Relaxed structures: P42/nmc Zn3P2(100) on Fm-3m MgSe(100)

1 cell of Zn3P2(100) on 6 of MgSe(100), with [010] along [011]; the film is strained by +2.3% and −3.6% in the plane and −0.1% along its normal. The learned potential PET-MAD placed the film on the substrate, for up to three pairs of terminations. DFT then relaxed up to 6 Å on each side of the interface, with the rest of the substrate held and the rest of the film rigid, and the same atoms of each slab alone.

The interface (42 Mg, 48 P, 42 Se and 72 Zn atoms), relaxed in r2SCAN+rVV10:
204
Lattice="7.7089 0 0 0 11.5633 0 0 0 56" pbc="T T F"
Se 1.933 1.92 7.382
Se 5.788 1.92 7.382
Se 1.933 5.774 7.382
Se 5.788 5.774 7.382
Se 1.933 9.629 7.382
Se 5.788 9.629 7.382
Mg 0.005 3.851 7.595
Mg 3.86 3.851 7.595
Mg 0.005 7.705 7.595
Mg 3.86 7.705 7.595
Mg 0.005 11.559 7.595
Mg 3.86 11.559 7.595
Mg 1.928 1.928 10.119
Mg 5.783 1.928 10.119
Mg 1.928 5.783 10.119
Mg 5.783 5.783 10.119
Mg 1.928 9.637 10.119
Mg 5.783 9.637 10.119
Se 3.853 3.852 10.225
Se 7.707 3.852 10.225
Se 3.853 7.706 10.225
Se 7.707 7.706 10.225
Se 3.853 11.561 10.225
Se 7.707 11.561 10.225
Mg 0 0 12.913
Mg 3.854 0 12.913
Se 1.927 1.927 12.913
Se 5.782 1.927 12.913
Mg 0 3.854 12.913
Mg 3.854 3.854 12.913
Se 1.927 5.782 12.913
Se 5.782 5.782 12.913
Mg 0 7.709 12.913
Mg 3.854 7.709 12.913
Se 1.927 9.636 12.913
Se 5.782 9.636 12.913
Se 0 0 15.639
Se 3.854 0 15.639
Mg 1.927 1.927 15.639
Mg 5.782 1.927 15.639
Se 0 3.854 15.639
Se 3.854 3.854 15.639
Mg 1.927 5.782 15.639
Mg 5.782 5.782 15.639
Se 0 7.709 15.639
Se 3.854 7.709 15.639
Mg 1.927 9.636 15.639
Mg 5.782 9.636 15.639
Mg 0 0 18.364
Mg 3.854 0 18.364
Se 1.927 1.927 18.364
Se 5.782 1.927 18.364
Mg 0 3.854 18.364
Mg 3.854 3.854 18.364
Se 1.927 5.782 18.364
Se 5.782 5.782 18.364
Mg 0 7.709 18.364
Mg 3.854 7.709 18.364
Se 1.927 9.636 18.364
Se 5.782 9.636 18.364
Se 0.002 3.834 20.971
Se 3.853 3.834 20.971
Mg 1.927 1.93 21.076
Mg 5.782 1.925 21.07
Mg 1.927 5.806 21.076
Mg 5.782 5.819 21.067
Mg 1.927 9.649 21.121
Se 0.017 7.76 21.154
Se 3.837 7.76 21.154
Mg 5.782 9.614 21.182
Se 3.858 11.557 21.205
Se 7.705 11.557 21.205
Mg 3.869 3.934 23.561
Mg 7.694 3.934 23.56
Se 1.927 5.694 23.722
Se 5.782 5.727 23.663
Se 1.927 2.08 23.829
Se 5.781 2.085 23.827
Mg 3.868 0.039 23.992
Mg 7.695 0.039 23.993
Mg 0.013 7.612 24.016
Mg 3.841 7.612 24.015
Se 1.927 9.62 24.113
Se 5.781 9.656 24.092
Zn 5.781 1.634 26.358
Zn 1.927 2.046 26.415
Zn 5.78 8.486 26.4
P 3.974 6.816 26.518
P 7.589 6.817 26.519
Zn 1.928 10.5 26.46
P 0.095 0.605 26.607
P 3.759 0.606 26.606
Zn 1.927 5.772 26.661
Zn 5.782 5.466 26.977
P 1.927 3.862 28.155
P 5.782 3.566 28.311
Zn 0.09 2.462 28.423
Zn 3.765 2.464 28.425
Zn 0.174 7.9 28.536
Zn 3.678 7.897 28.535
P 1.927 9.454 28.524
P 5.78 9.527 28.485
Zn 4.026 11.026 28.637
Zn 7.536 11.023 28.637
Zn 1.924 5.418 29.949
Zn 5.782 5.163 30.14
P 0.015 0.894 30.496
P 3.839 0.899 30.495
P 3.891 6.566 30.509
P 7.67 6.57 30.512
Zn 5.778 8.266 30.455
Zn 1.929 10.77 30.457
Zn 5.783 2.19 30.721
Zn 1.925 2.176 30.852
P 5.782 3.744 32.463
P 1.925 3.799 32.468
Zn 3.872 5.02 32.471
Zn 7.689 5.026 32.472
Zn 0.243 7.964 32.464
Zn 3.606 7.951 32.463
P 5.779 9.488 32.467
P 1.932 9.593 32.463
Zn 4.106 11.133 32.465
Zn 7.458 11.13 32.467
Zn 5.78 2.148 34.175
Zn 1.922 2.191 34.183
P 3.856 6.621 34.443
P 7.702 6.633 34.444
Zn 5.77 8.272 34.449
P 0 0.826 34.481
P 3.847 0.829 34.479
Zn 1.929 10.747 34.48
Zn 1.92 5.316 34.758
Zn 5.783 5.267 34.751
Zn 0.016 2.425 36.461
Zn 3.833 2.43 36.459
P 1.923 3.709 36.459
P 5.78 3.652 36.457
Zn 0.245 7.89 36.462
Zn 3.596 7.877 36.461
P 5.775 9.424 36.464
P 1.927 9.527 36.458
Zn 4.103 11.064 36.46
Zn 7.455 11.061 36.462
Zn 1.922 5.303 38.173
Zn 5.784 5.26 38.172
P 0.005 0.827 38.443
P 3.845 0.83 38.44
Zn 1.931 10.745 38.437
P 3.857 6.618 38.474
P 7.705 6.628 38.477
Zn 5.772 8.266 38.477
Zn 1.924 2.192 38.742
Zn 5.781 2.138 38.75
P 5.782 3.744 40.453
P 1.925 3.799 40.458
Zn 3.872 5.02 40.46
Zn 7.689 5.026 40.462
Zn 0.243 7.964 40.453
Zn 3.606 7.951 40.453
P 5.779 9.488 40.456
P 1.932 9.593 40.453
Zn 4.106 11.133 40.455
Zn 7.458 11.13 40.457
Zn 5.78 2.148 42.165
Zn 1.922 2.191 42.173
P 3.856 6.621 42.433
P 7.702 6.633 42.434
Zn 5.77 8.272 42.438
P 0 0.826 42.471
P 3.847 0.829 42.468
Zn 1.929 10.747 42.469
Zn 1.92 5.316 42.748
Zn 5.783 5.267 42.741
Zn 3.868 2.467 44.412
Zn 7.7 2.461 44.417
P 1.929 3.673 44.401
P 5.785 3.704 44.444
Zn 0.265 7.869 44.43
Zn 3.574 7.859 44.429
Zn 4.113 11.067 44.422
Zn 7.448 11.059 44.424
P 5.772 9.412 44.468
P 1.923 9.535 44.456
Zn 1.928 4.998 46.311
P 3.854 0.868 46.419
P 7.694 0.861 46.424
Zn 5.781 5.07 46.361
P 0.039 6.538 46.406
P 3.819 6.539 46.408
Zn 5.785 8.124 46.423
Zn 1.934 10.716 46.452
Zn 1.918 2.046 47.084
Zn 5.778 2.074 47.1
Zn 0.461 8.178 47.926
Zn 3.41 8.182 47.932
Zn 4.3 10.723 47.877
Zn 7.281 10.712 47.891
Zn 3.859 4.761 48.141
Zn 7.702 4.762 48.141
P 1.925 3.759 48.578
P 5.78 3.761 48.631
P 5.778 9.142 48.644
P 1.927 9.794 48.683

The strained slab of P42/nmc Zn3P2(100) alone (48 P and 72 Zn atoms), relaxed in r2SCAN+rVV10:
120
Lattice="7.7089 0 0 0 11.5633 0 0 0 35.84" pbc="T T F"
P 3.993 6.623 6.724
P 7.564 6.63 6.725
P 0.155 0.9 6.801
P 3.693 0.901 6.795
Zn 5.775 8.134 6.972
Zn 1.925 2.337 7.106
Zn 1.925 10.937 7.106
Zn 5.778 1.62 7.215
Zn 1.923 5.824 7.251
Zn 5.781 5.356 7.439
P 1.923 3.951 8.84
Zn 0.224 7.743 8.759
Zn 3.621 7.739 8.757
P 1.925 9.424 8.827
P 5.775 9.622 8.753
P 5.782 3.571 8.889
Zn 4.016 11.127 8.878
Zn 7.542 11.117 8.88
Zn 0.104 2.5 9.003
Zn 3.747 2.508 9.005
Zn 5.778 5.227 10.643
Zn 1.92 5.51 10.605
Zn 5.772 8.446 10.781
Zn 1.929 10.676 10.803
P 0.034 0.841 10.881
P 3.816 0.848 10.88
P 3.919 6.678 10.9
P 7.633 6.683 10.903
Zn 5.782 2.139 11.165
Zn 1.922 2.183 11.247
P 1.92 3.825 12.87
P 5.777 3.77 12.865
Zn 3.867 5.046 12.873
Zn 7.685 5.053 12.875
Zn 0.239 7.99 12.866
Zn 3.602 7.977 12.865
P 5.774 9.514 12.869
P 1.928 9.619 12.866
Zn 4.102 11.159 12.868
Zn 7.454 11.156 12.87
Zn 1.918 2.217 14.586
Zn 5.775 2.174 14.577
P 3.852 6.647 14.845
P 7.698 6.66 14.847
P 3.842 0.855 14.881
P 7.705 0.852 14.884
Zn 5.766 8.298 14.851
Zn 1.925 10.773 14.882
Zn 1.916 5.343 15.161
Zn 5.778 5.293 15.154
Zn 0.012 2.451 16.863
Zn 3.828 2.456 16.862
P 1.918 3.735 16.861
P 5.776 3.678 16.86
Zn 0.24 7.916 16.865
Zn 3.592 7.904 16.863
P 5.77 9.45 16.866
P 1.923 9.553 16.86
Zn 4.098 11.09 16.862
Zn 7.451 11.087 16.864
Zn 1.918 5.329 18.576
Zn 5.78 5.286 18.575
P 0.001 0.853 18.846
P 3.841 0.856 18.842
Zn 1.927 10.771 18.839
P 3.853 6.644 18.877
P 7.7 6.655 18.879
Zn 5.767 8.292 18.88
Zn 1.92 2.218 19.145
Zn 5.777 2.164 19.153
P 1.92 3.825 20.86
P 5.777 3.77 20.855
Zn 3.867 5.046 20.863
Zn 7.685 5.053 20.864
Zn 0.239 7.99 20.856
Zn 3.602 7.977 20.855
P 5.774 9.514 20.859
P 1.928 9.619 20.856
Zn 4.102 11.159 20.858
Zn 7.454 11.156 20.859
Zn 1.918 2.217 22.576
Zn 5.775 2.174 22.567
P 3.852 6.647 22.835
P 7.698 6.66 22.836
Zn 5.766 8.298 22.841
P 3.842 0.855 22.871
P 7.705 0.852 22.873
Zn 1.925 10.773 22.872
Zn 5.778 5.293 23.144
Zn 1.916 5.343 23.15
Zn 3.864 2.493 24.814
Zn 7.696 2.487 24.82
P 1.924 3.699 24.804
P 5.781 3.73 24.846
Zn 0.26 7.895 24.833
Zn 3.57 7.885 24.832
Zn 4.109 11.093 24.825
Zn 7.444 11.085 24.827
P 5.768 9.438 24.871
P 1.919 9.561 24.859
Zn 1.924 5.024 26.713
P 3.85 0.894 26.822
P 7.69 0.887 26.827
Zn 5.777 5.096 26.763
P 0.034 6.564 26.808
P 3.815 6.565 26.81
Zn 5.78 8.15 26.825
Zn 1.93 10.742 26.854
Zn 1.913 2.072 27.487
Zn 5.774 2.1 27.503
Zn 0.457 8.204 28.328
Zn 3.406 8.208 28.335
Zn 4.295 10.749 28.28
Zn 7.277 10.738 28.294
Zn 3.854 4.787 28.544
Zn 7.697 4.788 28.543
P 1.921 3.785 28.98
P 5.776 3.787 29.033
P 5.773 9.168 29.046
P 1.923 9.82 29.085

The interface (42 Mg, 48 P, 42 Se and 72 Zn atoms), relaxed in r2SCAN+rVV10:
204
Lattice="7.7089 0 0 0 11.5633 0 0 0 56" pbc="T T F"
Se 1.933 1.92 7.476
Se 5.788 1.92 7.476
Se 1.933 5.774 7.476
Se 5.788 5.774 7.476
Se 1.933 9.629 7.476
Se 5.788 9.629 7.476
Mg 0.005 3.851 7.689
Mg 3.86 3.851 7.689
Mg 0.005 7.705 7.689
Mg 3.86 7.705 7.689
Mg 0.005 11.559 7.689
Mg 3.86 11.559 7.689
Mg 1.928 1.928 10.213
Mg 5.783 1.928 10.213
Mg 1.928 5.783 10.213
Mg 5.783 5.783 10.213
Mg 1.928 9.637 10.213
Mg 5.783 9.637 10.213
Se 3.853 3.852 10.319
Se 7.707 3.852 10.319
Se 3.853 7.706 10.319
Se 7.707 7.706 10.319
Se 3.853 11.561 10.319
Se 7.707 11.561 10.319
Mg 0 0 13.007
Mg 3.854 0 13.007
Se 1.927 1.927 13.007
Se 5.782 1.927 13.007
Mg 0 3.854 13.007
Mg 3.854 3.854 13.007
Se 1.927 5.782 13.007
Se 5.782 5.782 13.007
Mg 0 7.709 13.007
Mg 3.854 7.709 13.007
Se 1.927 9.636 13.007
Se 5.782 9.636 13.007
Se 0 0 15.732
Se 3.854 0 15.732
Mg 1.927 1.927 15.732
Mg 5.782 1.927 15.732
Se 0 3.854 15.732
Se 3.854 3.854 15.732
Mg 1.927 5.782 15.732
Mg 5.782 5.782 15.732
Se 0 7.709 15.732
Se 3.854 7.709 15.732
Mg 1.927 9.636 15.732
Mg 5.782 9.636 15.732
Mg 0 0 18.458
Mg 3.854 0 18.458
Se 1.927 1.927 18.458
Se 5.782 1.927 18.458
Mg 0 3.854 18.458
Mg 3.854 3.854 18.458
Se 1.927 5.782 18.458
Se 5.782 5.782 18.458
Mg 0 7.709 18.458
Mg 3.854 7.709 18.458
Se 1.927 9.636 18.458
Se 5.782 9.636 18.458
Se 3.855 0.007 21.046
Se 0 0.017 21.061
Mg 1.935 1.919 21.174
Mg 5.775 1.919 21.174
Se 0.001 7.673 21.249
Mg 1.928 9.605 21.179
Mg 5.782 9.605 21.179
Se 0 3.86 21.27
Se 3.855 3.872 21.265
Mg 1.922 5.796 21.256
Mg 5.788 5.796 21.256
Se 3.855 7.665 21.27
Mg 3.856 11.506 23.628
Mg 0.001 11.531 23.65
Se 1.926 9.736 23.814
Se 5.785 9.736 23.814
Se 1.953 1.784 23.907
Se 5.758 1.784 23.907
Mg 0.001 3.743 24.009
Mg 3.856 3.888 24
Se 1.903 5.806 24.205
Se 5.808 5.807 24.204
Mg 0.001 7.794 24.157
Mg 3.856 7.79 24.217
Zn 2.059 1.904 26.542
Zn 5.653 1.903 26.542
P 3.857 3.416 26.543
P 0.002 3.308 26.576
Zn 1.798 4.88 26.603
Zn 5.915 4.881 26.602
P 0.003 8.534 26.631
P 3.856 8.61 26.673
Zn 1.906 9.735 26.721
Zn 5.807 9.733 26.723
P 1.935 0.239 28.225
P 5.779 0.237 28.224
Zn 0.004 7.141 28.425
Zn 0.001 1.854 28.465
Zn 3.856 7.203 28.46
Zn 0.003 10.382 28.565
Zn 3.856 10.409 28.599
Zn 3.859 4.267 28.702
P 1.94 5.887 28.712
P 5.774 5.891 28.709
Zn 2.154 1.327 30.423
Zn 5.557 1.321 30.422
P 0.004 8.919 30.444
P 0.002 2.919 30.516
Zn 1.943 7.676 30.52
Zn 5.772 7.679 30.522
P 3.857 8.958 30.47
P 3.859 2.947 30.577
Zn 1.692 4.516 30.599
Zn 6.024 4.519 30.594
Zn 0.007 10.39 32.22
Zn 3.853 10.432 32.221
P 1.927 0.195 32.525
P 5.788 0.185 32.522
Zn 7.703 1.832 32.525
Zn 3.862 4.311 32.484
P 1.936 5.957 32.491
P 5.777 5.96 32.488
Zn 0.004 7.267 32.798
Zn 3.856 7.322 32.79
Zn 2.174 1.53 34.501
Zn 5.538 1.517 34.501
P 0.001 3.055 34.504
P 3.863 3.159 34.501
Zn 1.68 4.696 34.505
Zn 6.037 4.699 34.503
P 0.004 8.873 34.501
P 3.856 8.929 34.506
Zn 1.912 10.156 34.51
Zn 5.803 10.15 34.508
Zn 0.002 7.278 36.213
Zn 3.853 7.321 36.221
P 1.925 0.2 36.482
P 5.787 0.188 36.481
Zn 7.701 1.838 36.486
Zn 3.861 4.313 36.517
P 1.932 5.956 36.519
P 5.778 5.959 36.516
Zn 0.005 10.397 36.789
Zn 3.852 10.446 36.796
Zn 5.528 1.444 38.498
Zn 2.176 1.457 38.5
P 7.706 2.991 38.502
P 3.859 3.094 38.495
Zn 1.677 4.627 38.499
Zn 6.034 4.63 38.497
Zn 1.947 7.555 38.498
Zn 5.764 7.56 38.497
P 0.003 8.782 38.495
P 3.854 8.839 38.496
Zn 0.007 10.39 40.21
Zn 3.853 10.432 40.211
P 1.927 0.195 40.515
P 5.788 0.185 40.512
Zn 7.703 1.832 40.515
Zn 3.862 4.311 40.474
P 1.936 5.957 40.481
P 5.777 5.96 40.477
Zn 0.004 7.267 40.788
Zn 3.856 7.322 40.78
Zn 2.174 1.53 42.491
Zn 5.538 1.517 42.49
P 0.001 3.055 42.494
P 3.863 3.159 42.491
Zn 1.68 4.696 42.495
Zn 6.037 4.699 42.493
P 0.004 8.873 42.49
P 3.856 8.929 42.495
Zn 1.912 10.156 42.5
Zn 5.803 10.15 42.498
Zn 3.858 7.292 44.119
Zn 0.011 7.232 44.186
P 1.852 0.222 44.445
P 5.862 0.215 44.445
P 1.978 5.945 44.483
P 5.744 5.954 44.483
Zn 7.707 1.985 44.583
Zn 3.872 4.221 44.551
Zn 0.004 10.319 44.69
Zn 3.855 10.638 44.763
Zn 2.055 7.604 46.317
Zn 5.676 7.613 46.318
P 3.862 2.933 46.51
Zn 1.75 4.652 46.467
Zn 5.973 4.665 46.47
P 0.013 8.67 46.458
P 3.864 9.088 46.543
Zn 2.162 1.279 46.577
Zn 5.557 1.271 46.577
P -0.001 3.158 46.613
Zn 0.009 10.449 47.911
Zn 0.005 6.749 48.093
Zn 3.857 10.962 48.131
Zn 3.861 4.483 48.204
Zn 3.862 7.457 48.231
Zn 0 1.678 48.404
P 2.091 6.018 48.515
P 5.631 6.018 48.524
P 1.783 0.172 48.606
P 5.936 0.163 48.604

The strained slab of P42/nmc Zn3P2(100) alone (48 P and 72 Zn atoms), relaxed in r2SCAN+rVV10:
120
Lattice="7.7089 0 0 0 11.5633 0 0 0 35.84" pbc="T T F"
P 0.004 2.664 6.801
P 3.862 3.361 6.755
P 7.705 8.896 6.779
P 3.848 8.861 6.864
Zn 1.921 9.877 7.293
Zn 5.777 9.876 7.285
Zn 5.402 1.755 7.437
Zn 2.434 1.706 7.499
Zn 1.563 4.231 7.464
Zn 6.24 4.28 7.517
Zn 3.837 7.124 8.338
Zn 0.001 7.185 8.283
P 1.989 0.102 9.045
P 5.721 0.126 9.012
Zn 0.018 1.658 9.025
Zn 3.875 4.295 8.985
P 1.889 5.945 8.981
P 5.802 5.977 8.999
Zn 3.862 10.107 9.119
Zn 7.698 10.228 9.056
Zn 2.21 1.427 11.023
Zn 5.5 1.412 11.012
P 0.002 2.966 10.973
P 3.861 3.102 10.972
Zn 1.664 4.629 11.012
Zn 6.053 4.631 11.014
Zn 1.914 7.591 11.005
Zn 5.811 7.604 11.021
P 3.859 8.79 11.039
P 0.011 8.85 10.973
Zn 0.006 10.379 12.703
Zn 3.853 10.421 12.704
P 1.927 0.184 13.008
P 5.788 0.174 13.005
Zn 7.703 1.821 13.008
Zn 3.862 4.3 12.967
P 1.936 5.946 12.974
P 5.776 5.949 12.97
Zn 0.003 7.256 13.281
Zn 3.855 7.311 13.273
Zn 2.174 1.519 14.984
Zn 5.537 1.506 14.983
P 0.001 3.043 14.987
P 3.863 3.148 14.984
Zn 1.68 4.685 14.988
Zn 6.037 4.688 14.986
P 0.004 8.862 14.983
P 3.856 8.918 14.989
Zn 1.912 10.145 14.993
Zn 5.803 10.139 14.991
Zn 0.002 7.267 16.696
Zn 3.853 7.309 16.704
P 1.924 0.189 16.965
P 5.787 0.177 16.964
Zn 7.701 1.827 16.969
Zn 3.861 4.302 17
P 1.931 5.945 17.002
P 5.778 5.948 16.999
Zn 0.005 10.386 17.272
Zn 3.851 10.435 17.279
Zn 2.176 1.446 18.983
Zn 5.527 1.433 18.981
P 7.706 2.979 18.985
P 3.858 3.082 18.978
Zn 1.677 4.616 18.982
Zn 6.034 4.619 18.98
Zn 1.947 7.544 18.981
Zn 5.764 7.549 18.98
P 0.003 8.771 18.978
P 3.854 8.828 18.979
Zn 0.006 10.379 20.693
Zn 3.853 10.421 20.694
P 1.927 0.184 20.998
P 5.788 0.174 20.995
Zn 7.703 1.821 20.998
Zn 3.862 4.3 20.957
P 1.936 5.946 20.964
P 5.776 5.949 20.96
Zn 0.003 7.256 21.271
Zn 3.855 7.311 21.263
Zn 2.174 1.519 22.974
Zn 5.537 1.506 22.973
P 0.001 3.043 22.977
P 3.863 3.148 22.974
Zn 1.68 4.685 22.978
Zn 6.037 4.688 22.976
P 0.004 8.862 22.973
P 3.856 8.918 22.978
Zn 1.912 10.145 22.983
Zn 5.803 10.139 22.981
Zn 3.858 7.281 24.602
Zn 0.011 7.221 24.669
P 1.851 0.211 24.928
P 5.862 0.204 24.929
Zn 3.872 4.21 25.034
P 1.977 5.934 24.966
P 5.743 5.942 24.966
Zn 7.707 1.974 25.065
Zn 0.003 10.307 25.172
Zn 3.855 10.627 25.246
Zn 2.055 7.593 26.8
Zn 5.676 7.602 26.801
Zn 1.75 4.641 26.95
P 0.013 8.659 26.941
P 3.862 2.922 26.993
Zn 5.973 4.654 26.953
P 3.863 9.077 27.026
Zn 2.161 1.268 27.06
Zn 5.557 1.26 27.06
P 7.708 3.147 27.096
Zn 0.008 10.438 28.394
Zn 0.005 6.738 28.577
Zn 3.856 10.95 28.614
Zn 3.861 4.472 28.687
Zn 3.862 7.446 28.714
Zn 0 1.667 28.886
P 2.091 6.006 28.998
P 5.63 6.007 29.007
P 1.783 0.16 29.088
P 5.936 0.152 29.087

The interface (42 Mg, 48 P, 42 Se and 72 Zn atoms), relaxed in r2SCAN+rVV10:
204
Lattice="7.7089 0 0 0 11.5633 0 0 0 56" pbc="T T F"
Se 1.933 1.92 6.564
Se 5.788 1.92 6.564
Se 1.933 5.774 6.564
Se 5.788 5.774 6.564
Se 1.933 9.629 6.564
Se 5.788 9.629 6.564
Mg 0.005 3.851 6.777
Mg 3.86 3.851 6.777
Mg 0.005 7.705 6.777
Mg 3.86 7.705 6.777
Mg 0.005 11.559 6.777
Mg 3.86 11.559 6.777
Mg 1.928 1.928 9.301
Mg 5.783 1.928 9.301
Mg 1.928 5.783 9.301
Mg 5.783 5.783 9.301
Mg 1.928 9.637 9.301
Mg 5.783 9.637 9.301
Se 3.853 3.852 9.407
Se 7.707 3.852 9.407
Se 3.853 7.706 9.407
Se 7.707 7.706 9.407
Se 3.853 11.561 9.407
Se 7.707 11.561 9.407
Mg 0 0 12.095
Mg 3.854 0 12.095
Se 1.927 1.927 12.095
Se 5.782 1.927 12.095
Mg 0 3.854 12.095
Mg 3.854 3.854 12.095
Se 1.927 5.782 12.095
Se 5.782 5.782 12.095
Mg 0 7.709 12.095
Mg 3.854 7.709 12.095
Se 1.927 9.636 12.095
Se 5.782 9.636 12.095
Se 0 0 14.821
Se 3.854 0 14.821
Mg 1.927 1.927 14.821
Mg 5.782 1.927 14.821
Se 0 3.854 14.821
Se 3.854 3.854 14.821
Mg 1.927 5.782 14.821
Mg 5.782 5.782 14.821
Se 0 7.709 14.821
Se 3.854 7.709 14.821
Mg 1.927 9.636 14.821
Mg 5.782 9.636 14.821
Mg 0 0 17.546
Mg 3.854 0 17.546
Se 1.927 1.927 17.546
Se 5.782 1.927 17.546
Mg 0 3.854 17.546
Mg 3.854 3.854 17.546
Se 1.927 5.782 17.546
Se 5.782 5.782 17.546
Mg 0 7.709 17.546
Mg 3.854 7.709 17.546
Se 1.927 9.636 17.546
Se 5.782 9.636 17.546
Se 0.002 0.008 20.225
Se 3.851 0.008 20.225
Se 0.009 3.843 20.221
Se 3.844 3.843 20.221
Mg 1.927 1.933 20.337
Mg 5.781 1.925 20.332
Mg 1.927 5.793 20.263
Mg 5.781 5.777 20.349
Se 0.005 7.715 20.316
Se 3.848 7.715 20.316
Mg 1.926 9.633 20.335
Mg 5.781 9.636 20.281
Mg 7.659 3.807 22.85
Mg 0.035 0.041 22.852
Mg 3.818 0.041 22.852
Mg 3.903 3.807 22.85
Se 1.926 5.621 23.012
Se 5.78 5.692 23.013
Mg 3.918 7.654 23.047
Mg 7.643 7.653 23.047
Se 5.78 9.791 23.01
Se 1.927 1.936 23.124
Se 5.782 1.916 23.105
Se 1.925 9.723 23.073
Zn 1.924 6.403 25.387
Zn 5.777 9.126 25.509
P 0.041 7.892 25.579
P 3.801 7.895 25.579
Zn 1.92 9.225 25.825
P 5.769 4.731 27.18
P 1.916 4.941 27.211
P 5.771 10.759 27.212
Zn 7.225 6.646 27.41
Zn 4.339 6.658 27.411
P 1.915 10.9 27.422
Zn 0.106 3.699 27.72
Zn 3.724 3.7 27.724
Zn 3.91 0.278 27.774
Zn 7.63 0.283 27.774
Zn 5.772 9.142 28.914
Zn 1.914 9.14 28.987
Zn 1.92 6.137 29.297
P 0 2.096 29.4
P 3.837 2.091 29.399
Zn 5.77 3.855 29.392
P 3.846 7.828 29.437
P 7.694 7.824 29.438
Zn 1.917 0.744 29.693
Zn 5.774 0.838 29.844
Zn 0.237 3.374 31.415
Zn 3.589 3.361 31.413
P 5.767 4.908 31.416
P 1.92 5.011 31.41
Zn 4.095 6.548 31.412
Zn 7.447 6.545 31.414
Zn 0.009 9.472 31.413
Zn 3.825 9.477 31.412
P 5.773 10.7 31.41
P 1.915 10.757 31.411
Zn 5.777 0.744 33.125
Zn 1.914 0.787 33.126
P 3.849 2.102 33.427
P 7.697 2.112 33.429
Zn 5.764 3.75 33.43
Zn 1.923 6.229 33.389
P 3.838 7.877 33.392
P 7.706 7.874 33.395
Zn 1.917 9.239 33.695
Zn 5.774 9.185 33.703
Zn 3.864 0.504 35.413
Zn 7.682 0.51 35.414
Zn 0.235 3.448 35.406
Zn 3.599 3.435 35.405
P 5.771 4.972 35.409
P 1.924 5.077 35.406
Zn 4.098 6.617 35.408
Zn 7.45 6.614 35.409
P 1.917 10.846 35.41
P 5.774 10.791 35.405
Zn 1.914 9.238 37.126
Zn 5.772 9.195 37.117
P 3.848 2.105 37.385
P 7.695 2.118 37.386
Zn 5.762 3.756 37.391
Zn 1.922 6.231 37.422
P 3.839 7.877 37.421
P 7.702 7.873 37.423
Zn 1.913 0.8 37.7
Zn 5.775 0.751 37.694
Zn 0.237 3.374 39.404
Zn 3.589 3.361 39.403
P 5.767 4.908 39.406
P 1.92 5.011 39.4
Zn 4.095 6.548 39.402
Zn 7.447 6.545 39.404
Zn 0.009 9.472 39.403
Zn 3.825 9.477 39.401
P 5.773 10.7 39.399
P 1.915 10.757 39.401
Zn 5.777 0.744 41.115
Zn 1.914 0.787 41.115
P 3.849 2.102 41.417
P 7.697 2.112 41.419
Zn 5.764 3.75 41.419
Zn 1.923 6.229 41.379
P 3.838 7.877 41.382
P 7.706 7.874 41.385
Zn 1.917 9.239 41.684
Zn 5.774 9.185 41.692
Zn 3.864 0.504 43.403
Zn 7.682 0.51 43.404
Zn 0.235 3.448 43.395
Zn 3.599 3.435 43.395
P 5.771 4.972 43.399
P 1.924 5.077 43.395
Zn 4.098 6.617 43.397
Zn 7.45 6.614 43.399
P 1.917 10.846 43.4
P 5.774 10.791 43.395
Zn 1.921 9.097 44.905
Zn 5.78 9.182 45.086
P 3.865 2.153 45.346
P 7.681 2.157 45.344
Zn 1.932 6.046 45.429
Zn 5.77 3.849 45.516
P 0.011 7.876 45.457
P 3.834 7.882 45.456
Zn 5.774 0.766 45.661
Zn 1.918 0.862 45.804
Zn 0.097 9.777 46.967
Zn 3.74 9.784 46.967
Zn 3.917 6.224 47.109
Zn 7.636 6.212 47.106
P 5.775 10.651 47.317
Zn 0.389 3.17 47.471
Zn 3.454 3.171 47.471
P 5.773 5.049 47.597
P 1.924 5.093 47.598
P 1.916 10.907 47.594
Zn 5.779 0.842 48.763
Zn 1.917 1.177 49.105
Zn 5.77 3.542 49.349
P 3.966 2.093 49.464
P 7.585 2.101 49.469
